Relaxed structures from a DFT study of C on As's site at the Ga core of the 90° Shockley partial in GaAs (F-43m)

They can include metastable forms and reference structures, such as a clean host or a free molecule. Learned potentials proposed many of the starting structures, and made any amorphous part.

The defect in the dipole's cell (As287CGa288, charge +2, net moment 1 μB), relaxed in r2SCAN:
576
Lattice="19.6274 -19.6999 0.0151 21.968 19.6999 -0.0305 0 0 16.0337" pbc="T T T"
As 15.682 -13.527 0.009
Ga 18.004 -12.707 0.01
As 10.98 -10.255 0.021
As 17.97 -10.247 0.01
Ga 20.291 -9.434 0.008
As 20.324 -6.975 0.012
As 27.204 -6.993 0.005
Ga 22.643 -6.155 0.007
Ga 29.505 -6.197 0.023
Ga 8.617 -6.109 0.014
Ga 15.7 -6.144 0.006
As 15.822 -3.682 0.004
As 22.76 -3.695 0.007
As 29.56 -3.741 0.016
As 8.548 -3.629 0.008
Ga 3.824 -2.871 0.009
Ga 18.186 -2.871 0.009
Ga 25.081 -2.867 -0.002
As 3.518 -0.412 0.03
As 18.501 -0.424 0.004
As 35.45 2.829 0.001
As 21.125 2.87 0
Ga 23.463 3.707 -0.003
Ga 37.763 3.715 -0.016
As 30.6 6.102 0.03
As 16.688 6.176 0.01
As 23.578 6.163 0
Ga 18.99 6.983 0.001
Ga 25.911 6.977 0.003
Ga 32.938 6.953 -0.001
As 12.138 9.43 -0.005
As 19.016 9.431 0.004
As 25.951 9.442 -0.002
Ga 14.435 10.213 0.03
Ga 21.316 10.261 -0.006
Ga 28.279 10.264 0.009
As 21.283 12.718 -0.011
As 28.263 12.738 -0.008
Ga 16.69 13.467 -0.008
Ga 23.587 13.542 -0.015
As 23.485 16.001 -0.028
Ga 18.852 16.8 -0.023
Ga 8.029 0.521 0.052
Ga 30.584 3.616 0.086
As 14.407 12.65 0.071
Ga 31.872 -3.014 0.217
Ga 13.984 0.653 0.249
As 32.429 -0.624 0.725
Ga 11.554 0.686 1.592
As 34.724 -0.615 1.737
As 10.955 3.02 1.841
As 12.236 -3.578 1.881
Ga 24.315 0.423 1.937
Ga 6.554 3.775 1.935
Ga 8.73 6.984 1.924
As 16.994 -16.811 2.005
Ga 19.299 -15.981 2.006
As 19.178 -13.53 2.008
As 26.063 -13.496 1.98
Ga 14.472 -12.742 2.016
Ga 21.483 -12.712 2.004
As 14.466 -10.258 2.013
As 21.443 -10.258 2.008
As 28.321 -10.279 1.981
Ga 30.618 -9.5 2.007
Ga 9.814 -9.4 2.028
Ga 16.801 -9.433 2.017
Ga 23.745 -9.436 2.005
As 30.606 -7.075 2.012
As 16.838 -6.962 2.025
As 23.77 -6.984 2.009
As 9.827 -6.903 2.017
Ga 19.177 -6.154 2.018
Ga 26.075 -6.177 2.006
Ga 12.174 -6.07 1.956
As 5.044 -3.664 2.018
As 19.299 -3.692 2.025
As 26.163 -3.721 2.004
Ga 35.106 -3.034 2.007
Ga 21.64 -2.861 2.008
Ga 28.467 -2.933 2.016
Ga 7.363 -2.785 2.045
Ga 14.667 -2.84 1.992
As 28.783 -0.475 1.952
As 21.953 -0.412 1.99
Ga 4.691 0.44 2.029
Ga 17.468 0.434 2.023
Ga 39.289 0.436 1.953
As 4.296 2.883 1.972
As 17.669 2.882 1.995
As 24.625 2.87 1.99
Ga 34.158 3.574 2.007
Ga 19.992 3.703 1.997
Ga 27.002 3.667 1.999
Ga 13.219 3.841 2.002
As 27.083 6.137 2.001
As 34.102 6.075 1.994
As 20.118 6.155 2.005
As 13.27 6.256 2.005
Ga 29.432 6.938 2.04
Ga 15.574 6.994 2.019
Ga 22.431 6.987 2.003
As 15.584 9.427 2.03
As 22.471 9.445 2.001
As 29.46 9.428 2.013
Ga 17.874 10.244 2.01
Ga 24.787 10.271 1.999
As 17.836 12.691 2.007
As 24.767 12.735 1.992
Ga 20.12 13.526 1.994
Ga 27.086 13.569 1.997
As 20.012 15.981 1.979
Ga 22.292 16.819 1.972
As 21.988 19.278 1.952
Ga 32.892 -6.299 2.118
As 15.149 -0.413 2.098
As 7.095 -0.322 2.144
As 31.707 2.771 2.138
As 32.854 -3.869 2.241
Ga 31.029 0.397 2.455
As 11.796 -0.391 3.778
Ga 11.166 -2.788 3.942
As 38.086 -0.426 3.897
Ga 27.634 0.403 3.906
Ga 35.698 0.418 3.871
Ga 9.858 3.839 3.934
As 9.855 6.256 3.949
As 20.465 -16.819 4.002
Ga 22.758 -15.988 3.997
As 15.68 -13.535 4.016
As 22.631 -13.542 4.006
Ga 18.004 -12.714 4.012
Ga 24.918 -12.716 4.001
As 10.98 -10.264 4.026
As 17.973 -10.255 4.017
As 24.873 -10.274 4.007
Ga 27.171 -9.489 3.991
Ga 13.302 -9.39 4.011
Ga 20.293 -9.439 4.014
As 27.163 -7.055 4.006
As 20.325 -6.981 4.018
As 13.321 -6.897 3.998
Ga 29.468 -6.332 4.015
Ga 22.641 -6.158 4.013
Ga 15.678 -6.113 4.029
Ga 8.667 -6.018 4.026
As 29.458 -3.918 4.004
As 36.24 -3.764 4.029
As 22.753 -3.701 4.012
As 15.77 -3.642 4.045
As 8.689 -3.503 4.025
Ga 3.789 -2.874 4.005
Ga 18.154 -2.85 4.025
Ga 25.071 -2.882 4.006
As 3.465 -0.417 3.971
As 25.332 -0.427 3.98
Ga 1.141 0.428 3.967
Ga 20.845 0.424 4.02
As 28.139 2.826 4.027
As 14.284 2.891 3.984
As 21.127 2.873 4.001
As 35.424 2.861 3.993
As 7.59 3.006 3.979
Ga 16.583 3.701 4.018
Ga 23.469 3.7 3.995
Ga 37.763 3.705 3.974
As 16.681 6.149 4.02
As 23.587 6.162 4.001
Ga 32.939 6.94 4.007
Ga 12.147 7.033 4.012
Ga 18.983 6.967 4.011
Ga 25.92 6.982 4.001
As 19.013 9.418 4.01
As 12.134 9.455 4.015
As 25.965 9.453 3.999
Ga 14.444 10.203 4.042
Ga 21.311 10.252 4.005
Ga 28.296 10.291 4.008
As 21.275 12.708 3.998
As 28.303 12.779 3.996
Ga 16.692 13.486 4.019
Ga 23.576 13.532 3.992
As 23.463 15.989 3.978
Ga 18.855 16.821 3.975
As 18.48 -0.403 4.075
Ga 14.077 0.435 4.117
Ga 30.566 3.608 4.133
As 30.593 6.095 4.072
As 14.425 12.629 4.081
Ga 31.667 -3.042 4.245
Ga 8.094 0.622 4.26
As 31.148 -0.638 4.774
Ga 10.299 0.63 5.383
As 28.843 -0.624 5.764
As 34.782 -0.478 5.921
Ga 39.25 0.424 5.912
As 10.942 2.948 5.925
As 21.974 19.286 5.932
As 16.976 -16.819 6.01
Ga 19.292 -15.991 6.01
As 19.17 -13.538 6.018
As 26.051 -13.496 6.021
Ga 14.509 -12.695 6.022
Ga 21.478 -12.722 6.015
As 21.438 -10.268 6.019
As 28.314 -10.253 6.008
As 14.481 -10.222 6.017
Ga 30.615 -9.476 6.035
Ga 9.813 -9.404 6.029
Ga 16.815 -9.419 6.02
Ga 23.741 -9.449 6.014
As 16.848 -6.957 6.022
As 23.758 -7 6.019
As 30.606 -7.048 6.042
As 9.825 -6.91 6.025
Ga 26.067 -6.22 6.018
Ga 12.168 -6.057 6.023
Ga 19.183 -6.148 6.021
As 26.127 -3.769 6.017
As 4.995 -3.707 6.003
As 19.302 -3.69 6.022
As 12.219 -3.566 6.034
Ga 28.423 -3.029 5.99
Ga 21.642 -2.863 6.017
Ga 35.082 -2.941 6.017
Ga 7.294 -2.818 6.001
As 6.741 -0.405 6.026
As 21.95 -0.414 6.026
Ga 4.465 0.424 6.016
Ga 24.281 0.435 6.001
As 4.243 2.882 6.001
As 17.688 2.869 6.026
As 24.597 2.88 6.012
Ga 13.23 3.738 5.995
Ga 20.007 3.691 6.013
Ga 26.961 3.694 6.003
Ga 34.239 3.69 6.036
Ga 6.499 3.772 6.001
As 20.119 6.148 6.015
As 13.26 6.179 6.002
As 27.069 6.155 6.014
As 34.156 6.154 6.01
Ga 8.712 7.016 5.971
Ga 15.559 6.97 6.027
Ga 22.431 6.974 6.007
Ga 29.415 6.965 6.048
As 15.577 9.409 6.044
As 22.467 9.432 6.007
As 29.453 9.443 6.02
Ga 17.871 10.225 6.014
Ga 24.781 10.251 6.004
As 17.841 12.67 6.01
As 24.749 12.711 5.995
Ga 20.118 13.529 5.999
Ga 27.062 13.536 5.992
As 20.007 15.987 5.984
Ga 22.287 16.825 5.978
Ga 32.901 -6.286 6.095
Ga 14.632 -2.785 6.074
Ga 17.323 0.428 6.096
As 32.869 -3.853 6.173
As 14.935 -0.336 6.244
As 31.91 2.825 6.151
Ga 32.553 0.443 6.457
As 10.182 -0.367 7.678
Ga 10.807 -2.759 7.937
As 25.491 -0.425 7.939
Ga 27.888 0.417 7.898
Ga 35.936 0.392 7.878
As 20.449 -16.821 8.023
Ga 22.741 -15.986 8.021
As 15.684 -13.528 8.026
As 22.632 -13.535 8.023
Ga 18.006 -12.708 8.025
Ga 24.915 -12.684 8.02
As 10.979 -10.254 8.037
As 17.972 -10.247 8.026
As 24.887 -10.243 8.024
Ga 27.195 -9.458 8.027
Ga 13.306 -9.401 8.028
Ga 20.292 -9.434 8.023
As 20.324 -6.975 8.026
As 27.207 -7.006 8.028
As 13.34 -6.916 8.019
Ga 22.643 -6.154 8.023
Ga 29.506 -6.201 8.04
Ga 8.59 -6.131 8.025
Ga 15.696 -6.133 8.032
As 36.231 -3.791 8.004
As 8.504 -3.668 8.012
As 15.812 -3.675 8.037
As 22.759 -3.693 8.021
As 29.562 -3.743 8.032
Ga 3.796 -2.884 8.013
Ga 18.176 -2.864 8.035
Ga 25.081 -2.869 8.012
As 3.406 -0.432 8.029
As 38.237 -0.433 7.957
Ga 1.077 0.419 8.009
Ga 7.892 0.432 7.981
Ga 20.828 0.424 8.022
As 35.453 2.828 8.017
As 7.64 2.893 7.979
As 21.116 2.871 8.03
As 28.176 2.855 7.983
As 14.351 3.004 8.023
Ga 23.455 3.704 8.02
Ga 37.765 3.713 7.999
Ga 9.874 3.803 7.96
Ga 16.634 3.758 8.029
As 30.599 6.103 8.046
As 9.848 6.222 7.971
As 16.706 6.19 8.031
As 23.573 6.158 8.018
Ga 12.147 6.997 8.004
Ga 19.001 6.992 8.02
Ga 25.905 6.969 8.02
Ga 32.938 6.954 8.015
As 12.136 9.422 8.01
As 19.021 9.437 8.023
As 25.942 9.431 8.014
Ga 14.433 10.214 8.047
Ga 28.268 10.249 8.024
Ga 21.318 10.26 8.011
As 21.276 12.715 8.006
As 28.243 12.716 8.005
Ga 16.691 13.468 8.009
Ga 23.577 13.533 7.999
As 23.464 15.99 7.987
Ga 18.853 16.802 7.993
As 18.496 -0.418 8.055
Ga 30.583 3.617 8.1
As 14.406 12.651 8.088
Ga 31.873 -3.016 8.234
Ga 13.872 0.628 8.315
As 32.433 -0.625 8.741
Ga 11.614 0.712 9.326
As 34.728 -0.616 9.755
As 12.2 -3.494 9.929
As 16.99 -16.814 10.024
Ga 19.293 -15.982 10.026
As 19.176 -13.531 10.028
As 26.06 -13.513 10.016
Ga 14.472 -12.743 10.031
Ga 21.48 -12.711 10.025
As 14.467 -10.258 10.028
As 21.442 -10.258 10.026
As 28.321 -10.296 10.03
Ga 30.616 -9.505 10.025
Ga 9.816 -9.398 10.043
Ga 16.802 -9.433 10.033
Ga 23.744 -9.435 10.027
As 30.605 -7.08 10.029
As 16.84 -6.964 10.042
As 23.77 -6.983 10.026
As 9.827 -6.901 10.026
Ga 19.178 -6.155 10.034
Ga 26.076 -6.178 10.022
Ga 12.16 -6.009 9.992
As 4.999 -3.703 10.03
As 19.302 -3.694 10.041
As 26.164 -3.721 10.018
Ga 35.107 -3.036 10.025
Ga 21.641 -2.861 10.025
Ga 28.467 -2.933 10.032
Ga 14.657 -2.803 10.022
As 28.784 -0.475 9.965
As 6.896 -0.427 10.024
As 21.961 -0.413 10.01
Ga 4.529 0.43 10.016
Ga 24.319 0.423 9.954
Ga 39.279 0.433 9.986
As 4.275 2.883 10.016
As 24.626 2.87 10.009
As 10.965 2.991 9.985
Ga 34.158 3.573 10.023
Ga 19.988 3.698 10.039
Ga 27.002 3.667 10.016
Ga 6.544 3.754 9.976
Ga 13.216 3.849 9.992
As 27.083 6.136 10.018
As 34.102 6.074 10.01
As 20.115 6.15 10.027
As 13.269 6.261 10.033
Ga 8.732 6.962 10.005
Ga 15.573 6.998 10.033
Ga 22.427 6.98 10.023
As 15.583 9.429 10.047
As 22.463 9.437 10.019
As 29.461 9.427 10.029
Ga 17.873 10.245 10.028
Ga 24.778 10.256 10.017
As 17.833 12.691 10.025
As 24.748 12.716 10.008
Ga 20.118 13.524 10.013
Ga 27.064 13.536 10.01
As 20.007 15.978 9.999
Ga 22.286 16.816 9.992
As 21.973 19.275 9.996
Ga 32.891 -6.302 10.136
Ga 7.321 -2.882 10.055
As 15.132 -0.39 10.133
Ga 17.445 0.427 10.085
As 17.667 2.877 10.054
Ga 29.433 6.938 10.057
As 31.707 2.772 10.153
As 32.854 -3.871 10.259
Ga 31.03 0.397 10.469
As 11.466 -0.203 11.772
As 38.08 -0.429 11.927
Ga 27.639 0.404 11.921
Ga 35.693 0.417 11.893
As 20.454 -16.822 12.028
Ga 22.74 -15.986 12.027
As 15.678 -13.539 12.031
As 22.627 -13.541 12.03
Ga 18.001 -12.716 12.03
Ga 24.917 -12.721 12.03
As 10.98 -10.263 12.042
As 17.972 -10.257 12.032
As 24.871 -10.277 12.028
Ga 27.167 -9.482 12.02
Ga 13.302 -9.39 12.022
Ga 20.292 -9.441 12.031
As 20.327 -6.983 12.033
As 27.16 -7.049 12.026
As 13.323 -6.894 12.003
Ga 29.467 -6.332 12.032
Ga 22.642 -6.156 12.029
Ga 15.682 -6.114 12.044
Ga 8.663 -6.045 12.033
As 29.457 -3.918 12.02
As 36.238 -3.768 12.049
As 22.757 -3.701 12.026
As 8.681 -3.532 12.027
Ga 3.787 -2.892 12.029
Ga 18.16 -2.855 12.042
Ga 25.073 -2.879 12.02
Ga 11.113 -2.676 11.994
As 3.466 -0.431 12.032
As 25.339 -0.425 11.995
Ga 1.135 0.425 12.015
Ga 20.861 0.421 12.046
Ga 7.558 0.664 12.039
As 28.143 2.827 12.043
As 14.191 2.917 12.034
As 21.136 2.87 12.029
As 35.421 2.86 12.011
As 7.714 3.038 12.026
Ga 23.474 3.7 12.017
Ga 37.759 3.703 11.991
As 9.873 6.147 12.012
As 16.667 6.143 12.037
As 23.588 6.16 12.021
Ga 32.939 6.941 12.024
Ga 12.131 7.031 12.039
Ga 18.972 6.961 12.029
Ga 25.92 6.98 12.02
As 19.006 9.412 12.028
As 25.963 9.45 12.017
As 12.126 9.452 12.032
Ga 21.305 10.247 12.024
Ga 28.295 10.284 12.025
As 21.271 12.704 12.017
As 28.296 12.77 12.011
Ga 16.688 13.481 12.038
Ga 23.572 13.526 12.012
As 23.458 15.983 11.999
Ga 18.853 16.818 11.996
As 15.776 -3.646 12.053
As 18.506 -0.412 12.098
Ga 13.924 0.466 12.072
Ga 30.567 3.609 12.149
Ga 16.52 3.695 12.053
As 30.594 6.096 12.089
Ga 14.438 10.195 12.061
As 14.422 12.623 12.1
Ga 10.105 3.697 12.236
Ga 31.667 -3.043 12.262
As 31.148 -0.638 12.789
As 28.845 -0.624 13.781
Ga 10.966 1.105 13.795
As 34.777 -0.479 13.94
Ga 39.252 0.425 13.94
As 16.97 -16.82 14.029
Ga 19.283 -15.991 14.031
As 19.165 -13.538 14.037
As 26.073 -13.507 14.033
Ga 14.508 -12.7 14.035
Ga 21.472 -12.72 14.035
As 21.434 -10.266 14.037
As 28.316 -10.259 14.024
As 14.483 -10.23 14.024
Ga 9.815 -9.406 14.047
Ga 16.816 -9.425 14.035
Ga 23.736 -9.445 14.029
As 16.853 -6.964 14.034
As 23.756 -6.996 14.034
As 9.827 -6.909 14.041
Ga 19.188 -6.154 14.036
Ga 26.062 -6.208 14.032
Ga 12.17 -6.068 14.024
As 26.125 -3.761 14.032
As 5.013 -3.698 14.027
As 19.311 -3.698 14.035
As 12.232 -3.57 14.01
Ga 28.423 -3.028 14.006
Ga 7.336 -2.874 14.006
Ga 21.65 -2.867 14.033
Ga 35.079 -2.942 14.034
As 21.971 -0.419 14.042
Ga 4.56 0.432 14.033
Ga 24.295 0.435 14.02
As 4.26 2.881 14.014
As 17.668 2.866 14.035
As 24.609 2.88 14.029
C 10.982 3.06 13.951
Ga 12.907 3.701 13.975
Ga 19.998 3.692 14.028
Ga 26.969 3.695 14.021
Ga 6.517 3.752 14.039
As 13.228 6.147 14.019
As 20.115 6.147 14.031
As 27.073 6.157 14.032
As 34.155 6.153 14.027
Ga 15.531 6.94 14.039
Ga 8.741 7.009 13.994
Ga 22.43 6.975 14.024
As 22.468 9.434 14.025
As 29.455 9.445 14.038
Ga 17.858 10.212 14.031
Ga 24.785 10.255 14.022
As 17.836 12.66 14.029
As 24.757 12.718 14.014
Ga 20.114 13.524 14.019
Ga 27.074 13.539 14.012
As 20.008 15.984 14.004
Ga 22.29 16.821 14.002
As 21.981 19.282 13.974
Ga 30.613 -9.473 14.053
As 30.604 -7.046 14.06
Ga 32.9 -6.287 14.112
Ga 14.639 -2.795 14.075
As 6.941 -0.414 14.087
Ga 17.314 0.428 14.082
Ga 34.236 3.69 14.053
Ga 29.418 6.966 14.066
As 15.562 9.386 14.061
As 32.867 -3.854 14.191
As 14.889 -0.336 14.182
As 31.908 2.825 14.168
Ga 32.549 0.443 14.475
Ga 10.073 3.716 15.649
As 10.389 -0.315 15.745
Ga 10.886 -2.794 15.93
Ga 27.892 0.416 15.917
Ga 35.931 0.393 15.894
As 20.454 -16.822 16.033
Ga 22.743 -15.991 16.038
As 22.636 -13.538 16.034
Ga 24.918 -12.683 16.022
As 24.886 -10.24 16.032
Ga 13.312 -9.418 16.034
Ga 27.19 -9.44 16.027
As 13.35 -6.94 16.013
As 36.23 -3.791 16.021
As 25.496 -0.424 15.96
As 38.229 -0.435 15.974
Ga 1.144 0.424 16.02
Ga 20.836 0.423 16.023
As 28.179 2.855 16.002
As 7.757 2.952 15.977
As 14.234 3.042 15.98
Ga 16.574 3.74 16.016
As 9.879 6.157 15.959
Ga 12.139 7.01 16.009
